Relaxed structures from a DFT study of W on Al's site paired with one Al vacancy in Al5W (P6322)

They can include metastable forms and reference structures, such as a clean host or a free molecule. Learned potentials proposed many of the starting structures, and made any amorphous part.

A periodic cell (Al178W37), relaxed in r2SCAN:
215
Lattice="7.3038 -12.6506 0 -7.3038 -12.6506 0 0 0 -17.6674" pbc="T T T"
Al -4.051 -15.445 -17.661
Al -1.616 -14.069 -17.666
Al -4.08 -12.649 -17.664
Al -1.618 -11.226 -17.665
Al -4.051 -9.851 -17.662
Al 0.817 -1.422 -17.666
W 0.004 -22.489 -15.458
Al -2.432 -21.083 -15.458
Al 0.01 -19.686 -15.463
W -2.43 -18.275 -15.457
W 2.432 -18.277 -15.461
Al -4.865 -16.87 -15.452
Al 0.001 -16.868 -15.475
Al -2.43 -15.461 -15.454
Al 2.441 -15.454 -15.478
W -4.863 -14.057 -15.45
W 0 -14.054 -15.465
W 4.88 -14.05 -15.47
Al -2.434 -12.651 -15.457
Al -7.296 -12.649 -15.459
Al 2.441 -12.641 -15.469
Al -4.865 -11.243 -15.451
Al 0.002 -11.24 -15.462
Al 4.875 -11.243 -15.463
W -2.431 -9.839 -15.453
W 2.436 -9.831 -15.461
Al 0 -8.43 -15.455
Al -2.436 -7.027 -15.457
Al 2.434 -7.024 -15.455
W 0.002 -5.62 -15.452
Al -2.429 -4.217 -15.461
Al 0.002 -2.815 -15.461
Al -4.866 -8.434 -15.446
Al -0.811 -23.887 -13.25
Al -0.789 -21.103 -13.251
Al -0.823 -18.321 -13.268
Al 1.658 -16.866 -13.29
Al -0.798 -15.442 -13.251
Al 4.073 -15.436 -13.276
Al 1.61 -14.049 -13.284
Al 4.079 -12.662 -13.253
Al -0.792 -12.644 -13.254
Al 1.621 -11.22 -13.257
Al 4.054 -9.857 -13.255
Al -0.806 -1.415 -13.253
Al 1.644 -19.655 -13.225
Al 4.052 -18.267 -13.244
Al -3.216 -16.87 -13.242
Al -5.678 -15.448 -13.248
Al -3.239 -14.075 -13.236
Al -5.652 -12.655 -13.241
Al -3.244 -11.233 -13.239
Al -0.815 -9.854 -13.243
Al -5.681 -9.848 -13.236
Al -3.224 -8.437 -13.24
Al 1.644 -8.43 -13.243
Al -0.819 -7.01 -13.241
Al 4.051 -7.017 -13.247
Al 1.614 -5.631 -13.236
Al -0.8 -4.217 -13.228
W -0.001 -19.725 -11.062
Al -0.003 -16.969 -11.1
W 2.42 -15.419 -11.144
Al 2.465 -12.637 -11.054
W 0.035 -2.799 -11.056
Al 0.012 -22.504 -11.036
Al -2.427 -18.291 -11.034
Al 2.466 -18.185 -10.978
Al -4.853 -16.861 -11.028
Al 4.833 -16.835 -10.979
W -2.394 -15.47 -11.016
Al -4.849 -14.062 -11.027
Al 4.874 -14.06 -11.042
Al 0.023 -14.048 -11.045
Al -7.294 -12.655 -11.034
Al -2.404 -12.666 -11.008
W -4.849 -11.256 -11.037
W 0.018 -11.257 -11.038
W 4.882 -11.242 -11.048
Al -2.423 -9.847 -11.029
Al 2.442 -9.843 -11.035
Al -4.857 -8.413 -11.017
Al 0.004 -8.434 -11.026
Al 4.873 -8.446 -11.037
W -2.445 -7.01 -11.042
W 2.44 -7.025 -11.033
Al -0.005 -5.61 -11.034
W 0.934 -15.657 -9.034
Al 0.854 -18.299 -8.866
Al 0.807 -21.082 -8.835
Al -1.61 -19.673 -8.831
Al 3.265 -19.57 -8.826
Al -1.621 -16.89 -8.81
Al -4.02 -15.444 -8.812
Al 3.253 -14.25 -8.843
Al -1.521 -14.144 -8.784
Al 0.847 -12.815 -8.826
Al 5.646 -12.664 -8.835
Al -4.061 -12.649 -8.816
Al -1.577 -11.26 -8.819
Al 3.241 -11.28 -8.828
Al -6.473 -11.233 -8.83
Al 0.83 -9.887 -8.827
Al 5.689 -9.861 -8.832
Al -4.034 -9.839 -8.834
Al -1.646 -8.415 -8.827
Al 3.226 -8.445 -8.828
Al 0.811 -7.009 -8.828
Al -1.629 -5.607 -8.836
Al 3.255 -5.643 -8.819
Al 0.801 -4.217 -8.832
Al -1.599 -2.812 -8.84
Al 0.824 -1.428 -8.831
Al 4.771 -16.86 -6.738
Al -0.024 -16.819 -6.671
Al 2.384 -15.482 -6.742
W -0.003 -22.479 -6.627
Al 2.435 -21.069 -6.634
Al -0.017 -19.65 -6.633
W -2.462 -18.28 -6.609
W 2.381 -18.272 -6.614
Al -2.452 -15.46 -6.6
W -4.884 -14.051 -6.617
W 4.867 -14.056 -6.627
Al -2.436 -12.653 -6.62
Al 2.432 -12.668 -6.633
Al 7.296 -12.649 -6.63
Al 0.013 -11.264 -6.63
Al -4.87 -11.233 -6.624
Al 4.86 -11.245 -6.628
W -2.431 -9.833 -6.623
W 2.432 -9.831 -6.615
Al -0.005 -8.439 -6.63
Al 4.861 -8.432 -6.625
Al -2.449 -6.999 -6.633
Al 2.423 -7.032 -6.623
W 0.007 -5.629 -6.617
Al 2.425 -4.216 -6.616
Al -0.019 -2.821 -6.629
W -0.048 -14.009 -6.525
Al 4.022 -15.456 -4.455
Al -0.832 -4.21 -4.455
Al 1.61 -22.498 -4.419
Al -0.801 -21.073 -4.421
Al 1.604 -19.655 -4.423
Al -0.823 -18.276 -4.426
Al 4.034 -18.277 -4.435
Al -3.242 -16.868 -4.404
Al 1.609 -16.844 -4.438
Al -0.839 -15.448 -4.407
Al -3.257 -14.064 -4.413
Al 1.619 -14.078 -4.432
Al 6.475 -14.071 -4.423
Al -5.67 -12.644 -4.415
Al -0.81 -12.632 -4.395
Al 4.07 -12.648 -4.421
Al -3.265 -11.225 -4.413
Al 1.604 -11.24 -4.425
Al 6.476 -11.225 -4.42
Al 4.044 -9.856 -4.415
Al -0.822 -9.846 -4.418
Al -3.232 -8.425 -4.422
Al 1.632 -8.431 -4.415
Al -0.835 -7.01 -4.423
Al 4.038 -7.014 -4.412
Al 1.603 -5.634 -4.413
Al 1.597 -2.796 -4.418
Al -0.006 -22.486 -2.21
Al 2.43 -21.079 -2.214
W -0.008 -19.679 -2.209
Al -2.438 -18.273 -2.205
Al 2.426 -18.266 -2.217
Al -0.006 -16.865 -2.225
Al 4.86 -16.863 -2.231
W -2.444 -15.457 -2.198
W 2.426 -15.455 -2.218
Al -4.877 -14.054 -2.205
Al -0.005 -14.052 -2.202
Al 4.861 -14.059 -2.217
Al -2.446 -12.645 -2.207
Al 2.427 -12.648 -2.221
Al 7.297 -12.649 -2.212
W -4.879 -11.238 -2.201
W -0.004 -11.237 -2.204
W 4.866 -11.242 -2.206
Al -2.441 -9.832 -2.206
Al 2.429 -9.836 -2.208
Al -0.006 -8.425 -2.213
Al 4.864 -8.432 -2.21
W -2.442 -7.023 -2.21
W 2.427 -7.024 -2.204
Al -0.013 -5.614 -2.214
Al 2.425 -4.213 -2.208
W -0.009 -2.812 -2.214
Al 0.818 -23.877 0.001
Al 0.795 -21.086 -0.002
Al -1.614 -19.662 0
Al 3.251 -19.662 -0.003
Al 0.819 -18.286 -0.008
Al -1.641 -16.868 -0.002
Al 3.226 -16.867 -0.01
Al 0.819 -15.444 -0.008
Al 5.687 -15.446 -0.007
Al 3.256 -14.066 -0.013
Al 5.663 -12.65 -0.005
Al 0.793 -12.646 -0.001
Al 3.254 -11.224 -0.005
Al 5.689 -9.851 0
Al 0.818 -9.847 0
Al -1.644 -8.431 0.001
Al 3.227 -8.428 0.001
Al 0.817 -7.007 0.001
Al -1.619 -5.635 -0.002
Al 3.254 -5.634 0
Al 0.791 -4.218 0

A periodic cell (Al178W37), relaxed in r2SCAN:
215
Lattice="7.3038 -12.6506 0 -7.3038 -12.6506 0 0 0 -17.6674" pbc="T T T"
Al -4.039 -15.435 -17.656
Al 0.765 -15.438 -17.664
Al 3.261 -14.074 -17.658
Al -4.071 -12.653 -17.658
Al 0.786 -12.703 -17.661
Al -4.054 -9.846 -17.665
Al -1.643 -16.887 -17.649
Al -1.594 -14.038 -17.629
Al -1.631 -11.213 -17.648
W -0.003 -22.488 -15.466
Al 2.434 -21.077 -15.459
Al 0.001 -19.668 -15.46
W -2.441 -18.275 -15.451
W 2.438 -18.273 -15.456
Al -4.869 -16.864 -15.456
Al -0.002 -16.864 -15.463
Al 4.863 -16.867 -15.46
Al 2.421 -15.46 -15.46
W -4.874 -14.056 -15.452
W 4.868 -14.059 -15.457
Al 2.428 -12.654 -15.458
Al 0.001 -11.254 -15.46
Al -4.87 -11.244 -15.456
Al 4.863 -11.247 -15.461
W -2.434 -9.832 -15.453
W 2.43 -9.835 -15.456
Al 0.002 -8.436 -15.46
Al 4.865 -8.434 -15.46
Al -2.434 -7.024 -15.463
Al 2.432 -7.027 -15.461
W 0 -5.621 -15.461
Al -0.001 -2.812 -15.461
Al -0.001 0 -15.459
Al -2.431 -15.46 -15.444
W -0.002 -14.055 -15.412
Al -2.435 -12.645 -15.446
Al -0.818 -23.876 -13.252
Al 1.612 -22.502 -13.252
Al -0.793 -21.08 -13.253
Al 4.051 -15.448 -13.251
Al 1.616 -11.23 -13.251
Al 4.049 -9.854 -13.25
Al -0.82 -7.009 -13.252
Al -0.793 -4.216 -13.251
Al -3.255 -19.661 -13.247
Al 1.613 -19.657 -13.248
Al -0.82 -18.285 -13.245
Al 4.049 -18.284 -13.248
Al -3.231 -16.867 -13.242
Al 1.636 -16.864 -13.25
Al -0.819 -15.452 -13.237
Al -3.252 -14.068 -13.245
Al 1.619 -14.067 -13.241
Al -5.661 -12.652 -13.247
Al -0.797 -12.647 -13.239
Al 4.078 -12.649 -13.25
Al -3.256 -11.223 -13.246
Al -0.817 -9.848 -13.25
Al -3.229 -8.428 -13.249
Al 1.64 -8.43 -13.249
Al 1.615 -5.634 -13.248
Al 1.615 -2.797 -13.247
Al -0.819 -1.42 -13.25
Al 0.004 -14.055 -11.051
Al 0.002 -22.486 -11.041
Al -2.431 -21.079 -11.04
Al 2.434 -21.081 -11.04
W 0.003 -19.679 -11.039
Al -2.432 -18.267 -11.035
Al 2.432 -18.27 -11.039
Al -4.865 -16.86 -11.028
Al 0.002 -16.871 -11.03
W -2.437 -15.46 -11.041
W 2.445 -15.462 -11.047
Al -4.866 -14.058 -11.036
Al 4.874 -14.056 -11.042
Al -7.3 -12.648 -11.04
Al -2.439 -12.641 -11.04
Al 2.448 -12.644 -11.041
W -4.873 -11.239 -11.046
W 0.003 -11.234 -11.049
W 4.877 -11.239 -11.046
Al -2.431 -9.833 -11.042
Al 2.438 -9.833 -11.043
Al 0.003 -8.427 -11.04
W -2.432 -7.023 -11.043
W 2.438 -7.023 -11.042
Al 0.006 -5.617 -11.039
Al -2.43 -4.215 -11.04
W 0.005 -2.81 -11.042
Al 0.83 -15.455 -8.852
Al -1.616 -14.06 -8.859
Al 0.81 -12.635 -8.862
Al -1.61 -22.503 -8.83
Al 0.796 -21.075 -8.828
Al -1.61 -19.654 -8.83
Al -4.044 -18.281 -8.825
Al 0.812 -18.269 -8.808
Al -1.621 -16.851 -8.819
Al 3.239 -16.865 -8.837
Al -4.02 -15.445 -8.806
Al -6.475 -14.072 -8.832
Al 3.248 -14.068 -8.831
Al -4.07 -12.644 -8.835
Al 5.665 -12.65 -8.836
Al -6.48 -11.224 -8.832
Al -1.606 -11.238 -8.832
Al 3.262 -11.227 -8.836
Al -4.042 -9.857 -8.84
Al 0.822 -9.848 -8.836
Al -1.635 -8.429 -8.836
Al 3.231 -8.427 -8.833
Al -4.045 -7.012 -8.837
Al 0.828 -7.009 -8.828
Al -1.607 -5.635 -8.83
Al 0.809 -4.21 -8.821
Al -1.607 -2.796 -8.834
W 0.03 -14.009 -6.748
W 0.002 -22.489 -6.618
Al -2.431 -21.077 -6.622
Al 0.01 -19.66 -6.626
W -2.425 -18.26 -6.62
W 2.461 -18.283 -6.641
Al -4.828 -16.851 -6.602
Al 2.418 -15.457 -6.632
Al -2.338 -15.429 -6.573
W -4.869 -14.053 -6.626
W 4.878 -14.061 -6.634
Al -7.299 -12.652 -6.623
Al -2.417 -12.664 -6.624
Al 2.43 -12.658 -6.623
Al -0.003 -11.259 -6.63
Al -4.86 -11.248 -6.628
Al 4.864 -11.248 -6.627
W -2.43 -9.83 -6.635
W 2.434 -9.83 -6.631
Al -4.861 -8.439 -6.63
Al 0.001 -8.44 -6.622
Al -2.426 -7.024 -6.623
Al 2.441 -7.019 -6.62
W 0.01 -5.619 -6.622
Al -2.431 -4.212 -6.625
Al 0.009 -2.813 -6.621
Al -0.012 -16.783 -6.537
Al 1.461 -14.156 -4.455
Al -0.789 -21.073 -4.417
Al 1.625 -19.678 -4.422
Al -3.249 -19.647 -4.413
Al -0.797 -18.29 -4.436
Al 4.044 -18.289 -4.421
Al 1.632 -16.896 -4.439
Al -3.118 -16.81 -4.401
Al -5.682 -15.449 -4.414
Al 4.01 -15.435 -4.427
Al -3.218 -14.114 -4.418
Al 6.473 -14.077 -4.417
Al -0.812 -12.835 -4.449
Al -5.653 -12.662 -4.415
Al 4.044 -12.669 -4.429
Al -3.24 -11.256 -4.433
Al 1.603 -11.247 -4.442
Al 6.471 -11.238 -4.416
Al -5.686 -9.864 -4.414
Al -0.825 -9.913 -4.426
Al 4.042 -9.855 -4.419
Al -3.216 -8.441 -4.42
Al 1.64 -8.434 -4.42
Al -0.816 -7.014 -4.42
Al 1.637 -5.63 -4.417
Al -0.787 -4.216 -4.417
Al -0.044 -16.835 -2.316
Al -0.006 -22.491 -2.212
W -0.004 -19.688 -2.2
Al -2.423 -18.266 -2.208
Al 2.417 -18.273 -2.213
Al -4.864 -16.865 -2.213
Al 4.861 -16.867 -2.216
W -2.392 -15.409 -2.154
W 2.366 -15.44 -2.213
Al -4.872 -14.051 -2.205
W -0.051 -14.081 -2.212
Al 4.859 -14.057 -2.215
Al 2.411 -12.674 -2.241
Al 7.301 -12.652 -2.214
Al -2.447 -12.648 -2.216
W -0.015 -11.317 -2.213
W 4.855 -11.254 -2.21
W -4.868 -11.246 -2.206
Al 2.43 -9.852 -2.214
Al -2.441 -9.845 -2.213
Al -4.869 -8.437 -2.21
Al -0.005 -8.441 -2.218
Al 4.864 -8.435 -2.213
W -2.435 -7.027 -2.21
W 2.432 -7.029 -2.205
Al 0.002 -5.622 -2.212
W -0.008 -2.812 -2.206
Al 0.79 -21.077 -0.002
Al -1.624 -19.67 0.002
Al 3.247 -19.652 -0.005
Al 0.809 -18.259 -0.016
Al 3.203 -16.86 -0.003
Al 5.684 -15.45 0
Al 5.663 -12.658 -0.004
Al -6.484 -11.229 -0.004
Al 3.237 -11.245 -0.002
Al 0.817 -9.882 -0.003
Al 5.681 -9.86 -0.006
Al -1.645 -8.429 -0.001
Al 3.218 -8.444 -0.004
Al 0.82 -7.012 -0.003
Al -1.616 -5.639 -0.003
Al 3.254 -5.637 0.001
Al 0.791 -4.215 -0.001
Al 0.823 -1.423 0

A periodic cell (Al178W37), relaxed in r2SCAN:
215
Lattice="7.3038 -12.6506 0 -7.3038 -12.6506 0 0 0 -17.6674" pbc="T T T"
Al 0.802 -21.09 -17.663
Al -4.03 -15.44 -17.661
Al -1.571 -14.069 -17.661
Al -4.057 -12.662 -17.662
Al 0.795 -12.709 -17.662
Al -1.618 -11.216 -17.65
Al 3.246 -11.232 -17.658
Al 0.826 -9.876 -17.665
Al -4.044 -9.85 -17.664
Al 3.268 -14.066 -17.645
W 0.002 -22.493 -15.464
Al -2.431 -21.081 -15.47
Al 0.009 -19.662 -15.472
W -2.438 -18.273 -15.461
W 2.441 -18.277 -15.458
Al -4.865 -16.866 -15.467
Al 0 -16.869 -15.516
Al 4.858 -16.864 -15.47
Al -2.413 -15.474 -15.474
Al 2.406 -15.461 -15.475
W -4.872 -14.061 -15.452
W 4.871 -14.058 -15.453
Al -2.426 -12.659 -15.462
Al 2.429 -12.653 -15.459
Al 0.006 -11.255 -15.46
Al -4.862 -11.25 -15.457
Al 4.867 -11.244 -15.458
W -2.426 -9.835 -15.451
Al -4.864 -8.431 -15.464
Al 0.004 -8.434 -15.461
Al -2.434 -7.025 -15.465
Al 2.436 -7.021 -15.465
W 0.001 -5.624 -15.455
Al -0.001 -2.815 -15.463
Al 0.003 -0.003 -15.46
W 0.003 -14.056 -15.418
W 2.431 -9.831 -15.448
Al -0.818 -23.878 -13.252
Al -0.79 -21.078 -13.258
Al -3.252 -19.663 -13.254
Al 1.614 -19.66 -13.252
Al -0.814 -18.284 -13.26
Al 4.049 -18.285 -13.253
Al -3.229 -16.867 -13.253
Al 1.63 -16.863 -13.261
Al -0.816 -15.46 -13.251
Al 4.042 -15.45 -13.256
Al -3.245 -14.078 -13.257
Al -5.688 -9.854 -13.254
Al 4.051 -9.852 -13.251
Al -3.228 -8.432 -13.25
Al 1.64 -8.428 -13.251
Al -0.822 -7.013 -13.253
Al 1.615 -5.635 -13.252
Al -0.798 -4.216 -13.255
Al 1.615 -2.801 -13.253
Al 1.619 -14.07 -13.243
Al -5.658 -12.653 -13.249
Al -0.796 -12.653 -13.242
Al 4.076 -12.649 -13.249
Al -3.251 -11.232 -13.25
Al 1.616 -11.232 -13.248
Al -0.815 -9.854 -13.249
Al -0.82 -1.422 -13.25
Al 0 -22.486 -11.043
Al -2.432 -21.082 -11.044
Al 2.433 -21.082 -11.041
W 0.001 -19.683 -11.043
Al -2.431 -18.271 -11.043
Al 2.432 -18.271 -11.043
Al -4.867 -16.867 -11.041
Al 0 -16.873 -11.043
Al 4.868 -16.867 -11.044
W -2.438 -15.463 -11.043
W 2.439 -15.463 -11.042
Al -4.867 -14.059 -11.043
Al 0 -14.061 -11.043
Al 4.868 -14.059 -11.042
Al -2.438 -12.65 -11.044
Al 2.439 -12.65 -11.041
W -4.871 -11.242 -11.043
W 0.001 -11.242 -11.043
W 4.872 -11.242 -11.042
Al -2.434 -9.837 -11.043
Al 2.435 -9.837 -11.043
Al 0 -8.432 -11.043
W -2.434 -7.027 -11.042
W 2.435 -7.027 -11.043
Al 0 -5.621 -11.043
W 0.001 -2.813 -11.043
Al 0 0 -11.043
Al 0.819 -23.878 -8.833
Al 0.791 -21.078 -8.827
Al -1.613 -19.66 -8.833
Al 3.253 -19.663 -8.831
Al -4.048 -18.285 -8.832
Al 0.815 -18.284 -8.825
Al -1.629 -16.863 -8.824
Al 3.23 -16.867 -8.832
Al -4.041 -15.45 -8.829
Al 0.817 -15.46 -8.834
Al -1.618 -14.07 -8.842
Al 3.246 -14.078 -8.828
Al 0.797 -12.653 -8.844
Al 5.659 -12.653 -8.836
Al -4.075 -12.649 -8.836
Al -1.615 -11.232 -8.837
Al 3.252 -11.232 -8.836
Al -4.05 -9.852 -8.834
Al 0.816 -9.854 -8.836
Al 5.689 -9.854 -8.831
Al -1.639 -8.428 -8.835
Al 3.229 -8.431 -8.835
Al 0.823 -7.013 -8.832
Al -1.615 -5.635 -8.833
Al 0.799 -4.216 -8.83
Al -1.614 -2.801 -8.832
Al 0.821 -1.422 -8.835
W -0.002 -14.056 -6.667
W -0.001 -22.493 -6.621
Al 2.432 -21.081 -6.615
Al -0.008 -19.662 -6.613
W -2.44 -18.277 -6.627
W 2.439 -18.273 -6.623
Al -4.857 -16.864 -6.615
Al 0.001 -16.869 -6.569
Al 4.866 -16.866 -6.618
Al -2.405 -15.461 -6.61
Al 2.414 -15.474 -6.611
W -4.87 -14.058 -6.632
W 4.873 -14.061 -6.633
Al -2.428 -12.653 -6.626
Al 2.427 -12.659 -6.623
Al -0.005 -11.254 -6.626
Al -4.866 -11.244 -6.627
Al 4.863 -11.25 -6.628
W -2.43 -9.831 -6.637
W 2.428 -9.835 -6.634
Al -0.003 -8.434 -6.624
Al 4.865 -8.431 -6.621
Al -2.435 -7.021 -6.62
Al 2.436 -7.025 -6.62
W 0 -5.624 -6.63
Al 0.002 -2.815 -6.622
Al -0.002 -0.003 -6.625
Al 1.614 -22.5 -4.41
Al -0.801 -21.09 -4.422
Al 1.608 -19.654 -4.404
Al -3.238 -19.643 -4.407
Al 4.025 -18.278 -4.407
Al -3.192 -16.858 -4.405
Al -5.681 -15.45 -4.416
Al 4.031 -15.44 -4.424
Al -3.267 -14.066 -4.44
Al 1.573 -14.069 -4.425
Al 6.477 -14.078 -4.417
Al -0.794 -12.709 -4.423
Al 4.058 -12.662 -4.423
Al -5.669 -12.65 -4.419
Al -3.244 -11.232 -4.427
Al 1.619 -11.216 -4.435
Al 6.475 -11.237 -4.416
Al -0.825 -9.876 -4.42
Al 4.045 -9.85 -4.421
Al -3.228 -8.433 -4.419
Al 1.64 -8.425 -4.419
Al -0.828 -7.006 -4.419
Al 1.617 -5.635 -4.418
Al -0.791 -4.217 -4.419
Al -0.791 -18.255 -4.343
Al 1.586 -16.876 -4.337
Al -0.76 -15.484 -4.337
Al 0.001 -22.497 -2.209
Al -2.434 -21.082 -2.211
W 0.001 -19.783 -2.209
Al -2.358 -18.235 -2.212
Al 2.359 -18.235 -2.205
Al -4.86 -16.865 -2.207
Al 4.861 -16.865 -2.21
W -2.449 -15.379 -2.213
W 2.45 -15.379 -2.205
W 0.001 -14.081 -2.209
Al -4.863 -14.049 -2.208
Al 4.864 -14.049 -2.209
Al -2.431 -12.64 -2.209
Al 2.433 -12.639 -2.209
W 0.001 -11.282 -2.209
W -4.862 -11.248 -2.209
W 4.863 -11.248 -2.209
Al -2.435 -9.835 -2.21
Al 2.437 -9.835 -2.208
Al -4.869 -8.432 -2.207
Al 0.001 -8.427 -2.209
W -2.441 -7.02 -2.209
W 2.443 -7.021 -2.209
Al 0.001 -5.619 -2.209
W 0.001 -2.812 -2.209
Al 0.001 -0.004 -2.209
Al 0.792 -18.255 -0.074
Al -1.585 -16.877 -0.08
Al 0.762 -15.484 -0.081
Al -1.613 -22.5 -0.007
Al -1.607 -19.654 -0.014
Al 3.24 -19.643 -0.011
Al -4.024 -18.278 -0.011
Al 3.194 -16.858 -0.013
Al 5.682 -15.45 -0.002
Al -6.476 -14.078 0
Al 5.67 -12.65 0.002
Al -6.473 -11.237 -0.001
Al -1.639 -8.425 0.001
Al 3.229 -8.433 0.001
Al 0.83 -7.006 0.001
Al -1.616 -5.635 0
Al 0.792 -4.217 0.001

A periodic cell (Al178W37), relaxed in r2SCAN:
215
Lattice="7.3038 -12.6506 0 -7.3038 -12.6506 0 0 0 -17.6674" pbc="T T T"
Al -1.638 -16.87 -17.66
Al -4.044 -15.446 -17.659
Al 3.253 -5.639 -17.662
W 0.007 -22.49 -15.463
Al -2.431 -21.085 -15.46
Al 0.004 -19.679 -15.462
W -2.428 -18.275 -15.455
W 2.441 -18.275 -15.466
Al -4.859 -16.867 -15.455
Al 2.445 -15.458 -15.471
W -4.858 -14.056 -15.453
W 0.01 -14.058 -15.452
W 4.88 -14.054 -15.465
Al -2.423 -12.653 -15.455
Al -7.296 -12.649 -15.458
Al 2.444 -12.649 -15.461
Al -4.863 -11.248 -15.457
Al 0.01 -11.248 -15.459
Al 4.874 -11.245 -15.464
W -2.428 -9.843 -15.457
W 2.441 -9.837 -15.462
Al -4.862 -8.436 -15.463
Al 0.011 -8.436 -15.458
Al -2.426 -7.031 -15.466
Al 2.443 -7.032 -15.456
W 0.012 -5.626 -15.465
Al -2.423 -4.219 -15.465
Al 0.007 -2.81 -15.463
Al 0.007 -16.864 -15.449
Al -2.42 -15.463 -15.446
Al -0.809 -23.883 -13.251
Al -0.788 -21.09 -13.252
Al 1.627 -19.673 -13.26
Al 1.662 -16.874 -13.265
Al 4.081 -15.447 -13.27
Al -5.683 -9.858 -13.251
Al 4.058 -9.854 -13.252
Al -3.217 -8.441 -13.256
Al -0.805 -7.018 -13.254
Al -3.239 -5.632 -13.26
Al -0.781 -4.223 -13.256
Al -0.808 -1.415 -13.25
Al -3.238 -19.659 -13.241
Al -0.806 -18.287 -13.245
Al -3.21 -16.864 -13.237
Al -5.682 -15.445 -13.249
Al -0.783 -15.437 -13.223
Al -3.236 -14.079 -13.235
Al 1.633 -14.06 -13.247
Al -5.654 -12.657 -13.243
Al -0.772 -12.66 -13.233
Al 4.082 -12.658 -13.247
Al -3.243 -11.236 -13.248
Al 1.63 -11.23 -13.246
Al -0.809 -9.854 -13.248
Al 1.656 -8.441 -13.242
Al 1.629 -5.638 -13.248
W 0.014 -19.693 -11.053
Al 2.464 -18.289 -11.067
W 2.503 -15.479 -11.129
W -2.421 -7.042 -11.058
Al 0.004 -22.496 -11.043
Al -2.423 -21.085 -11.034
Al -2.401 -18.263 -11.026
Al -4.857 -16.862 -11.032
Al 0.065 -16.873 -11.03
W -2.399 -15.464 -11.01
Al -4.859 -14.059 -11.033
Al 0.087 -14.053 -10.966
Al 4.853 -14.056 -11.036
Al -2.406 -12.653 -11.032
Al 2.468 -12.641 -11.013
W -4.853 -11.25 -11.044
W 0.011 -11.238 -11.044
W 4.888 -11.239 -11.049
Al 2.458 -9.856 -11.027
Al -2.422 -9.848 -11.04
Al -4.857 -8.445 -11.047
Al 0.017 -8.439 -11.032
W 2.451 -7.021 -11.038
Al 0.012 -5.623 -11.046
Al -2.425 -4.223 -11.05
W 0.01 -2.808 -11.046
Al -0.003 -0.006 -11.03
Al 3.25 -19.645 -8.854
Al 0.825 -18.281 -8.862
Al 3.171 -16.822 -8.872
Al 5.659 -15.449 -8.859
Al -1.619 -5.641 -8.851
Al 0.811 -23.883 -8.839
Al 0.791 -21.091 -8.846
Al -1.614 -19.661 -8.832
Al -1.638 -16.851 -8.776
Al -4.054 -15.447 -8.821
Al -1.64 -14.053 -8.809
Al 3.149 -14.072 -8.787
Al 0.83 -12.684 -8.777
Al 5.626 -12.657 -8.828
Al -4.09 -12.644 -8.828
Al -1.583 -11.236 -8.814
Al -4.041 -9.857 -8.835
Al 0.842 -9.878 -8.826
Al 5.668 -9.875 -8.825
Al -1.636 -8.432 -8.836
Al 3.236 -8.433 -8.838
Al 0.819 -7.019 -8.833
Al 3.253 -5.635 -8.824
Al 0.785 -4.217 -8.836
Al 0.803 -1.418 -8.831
W 0.702 -15.438 -8.682
Al 3.221 -11.308 -8.743
W 2.413 -18.236 -6.654
Al 4.848 -16.854 -6.651
W -0.007 -22.481 -6.632
Al 2.433 -21.073 -6.637
Al -0.015 -19.675 -6.632
W -2.47 -18.284 -6.604
Al -0.062 -16.915 -6.579
Al -2.488 -15.467 -6.587
Al 2.448 -15.362 -6.632
W -4.885 -14.053 -6.619
W -0.112 -14.125 -6.576
W 4.946 -14.098 -6.638
Al -2.453 -12.634 -6.611
Al 7.294 -12.643 -6.633
Al 0.062 -11.291 -6.628
Al 4.799 -11.281 -6.63
Al -4.877 -11.236 -6.625
W -2.436 -9.835 -6.626
W 2.427 -9.74 -6.622
Al -0.008 -8.439 -6.631
Al 4.859 -8.439 -6.628
Al -2.448 -7.021 -6.638
Al 2.416 -7.029 -6.626
W -0.019 -5.618 -6.63
Al 2.406 -4.221 -6.62
Al -0.015 -2.81 -6.631
Al 1.627 -14.03 -4.476
Al 4.014 -12.645 -4.511
Al 1.631 -11.275 -4.505
Al 1.603 -22.5 -4.421
Al -0.806 -21.085 -4.42
Al 1.607 -19.651 -4.427
Al -0.849 -18.311 -4.4
Al 4.036 -18.273 -4.431
Al -3.259 -16.878 -4.397
Al 1.638 -16.826 -4.431
Al -0.843 -15.452 -4.376
Al 4.04 -15.42 -4.433
Al -3.252 -14.062 -4.408
Al 6.483 -14.061 -4.417
Al -5.667 -12.642 -4.415
Al -0.785 -12.643 -4.412
Al -3.263 -11.219 -4.411
Al 6.454 -11.234 -4.433
Al -0.808 -9.864 -4.43
Al 4.028 -9.872 -4.429
Al -3.232 -8.431 -4.42
Al 1.62 -8.432 -4.41
Al -0.837 -7.01 -4.423
Al 4.025 -7.035 -4.418
Al 1.597 -5.636 -4.415
Al -0.814 -4.205 -4.427
Al 1.602 -2.791 -4.413
Al 2.433 -12.643 -2.265
Al -0.005 -22.491 -2.215
Al 2.43 -21.08 -2.215
W -0.003 -19.678 -2.208
Al -2.445 -18.278 -2.197
Al 2.427 -18.265 -2.218
Al -0.001 -16.87 -2.199
Al 4.861 -16.857 -2.222
W -2.443 -15.468 -2.197
W 2.428 -15.46 -2.214
Al -4.874 -14.054 -2.203
Al 0.015 -14.049 -2.213
Al 4.854 -14.034 -2.226
Al -2.434 -12.649 -2.209
Al 7.3 -12.644 -2.218
W -4.874 -11.237 -2.204
W -0.004 -11.236 -2.209
W 4.869 -11.242 -2.214
Al 2.422 -9.852 -2.224
Al -2.436 -9.834 -2.21
Al -0.008 -8.43 -2.216
Al 4.86 -8.439 -2.22
W -2.445 -7.024 -2.213
W 2.429 -7.025 -2.205
Al -0.01 -5.618 -2.212
Al 2.422 -4.214 -2.204
W -0.008 -2.808 -2.21
Al 0.795 -21.086 -0.003
Al -1.615 -19.667 -0.001
Al 3.254 -19.66 -0.006
Al 0.819 -18.288 0.002
Al 3.23 -16.865 -0.008
Al 0.823 -15.443 0.001
Al 5.685 -15.438 -0.01
Al -6.483 -14.068 0
Al -1.604 -14.073 0.002
Al 3.255 -14.061 -0.016
Al -4.071 -12.652 0.001
Al 0.804 -12.649 -0.006
Al 5.665 -12.649 -0.006
Al -6.483 -11.228 -0.002
Al -1.609 -11.229 0
Al 3.252 -11.232 -0.012
Al -4.046 -9.853 -0.001
Al 0.823 -9.853 -0.004
Al 5.689 -9.853 -0.004
Al -1.639 -8.433 -0.002
Al 3.228 -8.44 -0.008
Al 0.821 -7.013 -0.003
Al -1.614 -5.635 -0.007
Al 0.792 -4.214 0
